Relaxed structures: R-3c FeBO3(0001) on P63/mmc BN(0001)

4 cells of FeBO3(0001) on 13 of BN(0001), with [2-1-10] along [7-5-20]; the film is strained by −2.2% and −2.2% in the plane and +1.7% along its normal. The learned potential PET-MAD placed the film on the substrate, for up to three pairs of terminations. DFT then relaxed up to 6 Å on each side of the interface, with the rest of the substrate held and the rest of the film rigid, and the same atoms of each slab alone.

The strained slab of R-3c FeBO3(0001) alone (32 B, 32 Fe and 96 O atoms), relaxed in r2SCAN+rVV10:
160
Lattice="-2.5023 8.6682 0 -6.2557 -6.5011 0 0 0 33.6" pbc="T T F"
O -3.599 -3.343 7.095
B -3.796 -1.959 7.078
O -5.079 -1.529 7.125
O -2.804 -1.028 7.147
O -7.182 0.056 7.147
O -1.722 4.243 7.095
B -1.919 5.627 7.078
O -3.203 6.056 7.125
Fe -1.362 -1.345 8.25
Fe -5.74 -0.262 8.251
Fe -4.296 -4.317 8.426
Fe -2.419 3.268 8.426
O -3.531 1.898 9.158
O -7.91 2.98 9.158
B -3.124 0.59 9.327
B -7.506 1.671 9.328
O -1.787 0.292 9.366
O -6.168 1.375 9.367
O -4.085 -0.354 9.525
O -0.886 2.832 9.471
O -5.265 3.913 9.471
O -2.211 7.229 9.526
O -4.915 -2.962 9.611
B -6.241 -2.649 9.572
O -6.65 -1.36 9.604
O -3.038 4.623 9.611
B -4.364 4.935 9.572
O -4.771 6.224 9.604
Fe -0.623 1.249 10.646
Fe -5.002 2.331 10.646
Fe -3.749 -1.849 10.759
Fe -1.873 5.735 10.76
O -2.141 1.809 11.842
O -6.52 2.893 11.841
B -4.389 -4.455 11.902
O -5.719 -4.137 11.901
O -3.441 -3.47 11.94
O -0.297 -0.205 11.921
O -4.676 0.877 11.922
B -2.514 3.129 11.903
O -3.845 3.446 11.902
O -1.565 4.113 11.94
O -5.243 -1.412 11.977
B -1.243 -1.188 11.955
O -2.564 -0.853 11.956
B -5.622 -0.106 11.955
O -6.943 0.231 11.957
O -3.368 6.173 11.976
Fe -6.261 -2.635 13.142
Fe -3.134 0.615 13.142
Fe -7.513 1.699 13.142
Fe -4.385 4.949 13.142
O -5.552 -5.494 14.363
O -4.708 -2.909 14.36
O -2.425 -2.244 14.363
B -3.759 -1.912 14.354
O -6.803 -1.16 14.363
O -4.142 -0.59 14.365
O -1.58 0.341 14.36
B -0.631 1.338 14.354
O -5.959 1.425 14.36
O -3.676 2.09 14.363
B -5.01 2.422 14.354
O -1.014 2.66 14.365
O -5.393 3.744 14.365
O -2.831 4.676 14.36
B -1.883 5.672 14.354
O -2.265 6.994 14.365
Fe -4.387 -4.443 15.58
Fe -1.259 -1.192 15.58
Fe -5.638 -0.109 15.58
Fe -2.511 3.142 15.58
O -5.875 -3.952 16.8
B -6.266 -2.634 16.802
O -5.314 -1.641 16.801
O -2.747 -0.702 16.8
O -7.126 0.382 16.8
B -3.138 0.617 16.802
O -4.476 0.936 16.802
O -2.186 1.61 16.801
B -7.517 1.7 16.802
O -6.565 2.693 16.801
O -3.999 3.632 16.8
O -1.348 4.187 16.802
B -4.389 4.951 16.802
O -5.727 5.27 16.802
O -3.438 5.944 16.801
O -2.599 8.521 16.802
Fe -3.759 -1.913 18.018
Fe -0.631 1.338 18.018
Fe -5.01 2.421 18.018
Fe -1.882 5.672 18.018
O -5.334 -5.437 19.235
B -4.385 -4.441 19.229
O -4.768 -3.119 19.24
O -2.206 -2.187 19.235
B -1.257 -1.19 19.229
O -6.585 -1.103 19.235
O -4.301 -0.438 19.238
B -5.636 -0.107 19.229
O -1.64 0.132 19.24
O -6.019 1.216 19.24
O -3.457 2.147 19.235
O -1.173 2.813 19.238
B -2.508 3.144 19.229
O -5.552 3.896 19.238
O -2.891 4.466 19.24
O -2.425 7.147 19.238
Fe -6.264 -2.637 20.455
Fe -3.136 0.613 20.455
Fe -7.515 1.697 20.455
Fe -4.387 4.948 20.455
B -3.758 -1.927 21.62
O -5.086 -1.611 21.627
O -2.809 -0.95 21.59
O -0.256 0.031 21.616
O -7.188 0.134 21.59
O -4.635 1.115 21.616
B -0.632 1.348 21.646
B -5.011 2.431 21.646
B -1.882 5.657 21.62
O -3.209 5.973 21.627
O -5.95 -4.151 21.72
O -3.375 -3.241 21.669
O -1.958 1.699 21.657
O -6.337 2.782 21.657
O -4.073 3.434 21.72
O -1.498 4.344 21.669
Fe -1.282 -1.258 22.776
Fe -5.661 -0.175 22.776
Fe -4.365 -4.378 22.881
Fe -2.488 3.207 22.881
O -4.084 -0.324 23.894
O -1.801 0.267 23.861
B -3.113 0.618 23.921
O -6.18 1.351 23.861
B -7.492 1.702 23.921
O -2.207 7.261 23.894
O -6.66 -1.365 23.995
O -3.412 1.951 24.036
O -7.791 3.034 24.036
O -4.783 6.219 23.995
O -4.889 -2.983 24.183
B -6.221 -2.633 24.235
O -3.012 4.601 24.183
B -4.344 4.952 24.235
O -0.937 2.883 24.399
O -5.316 3.967 24.399
Fe -0.616 1.158 25.027
Fe -4.995 2.242 25.027
Fe -3.767 -1.692 25.243
Fe -1.891 5.893 25.243
O -5.191 -1.31 26.335
O -2.569 -0.849 26.306
O -6.948 0.234 26.306
O -3.314 6.275 26.335
B -1.245 -1.1 26.375
B -5.624 -0.017 26.375
O -0.395 0.032 26.378
O -4.774 1.116 26.378
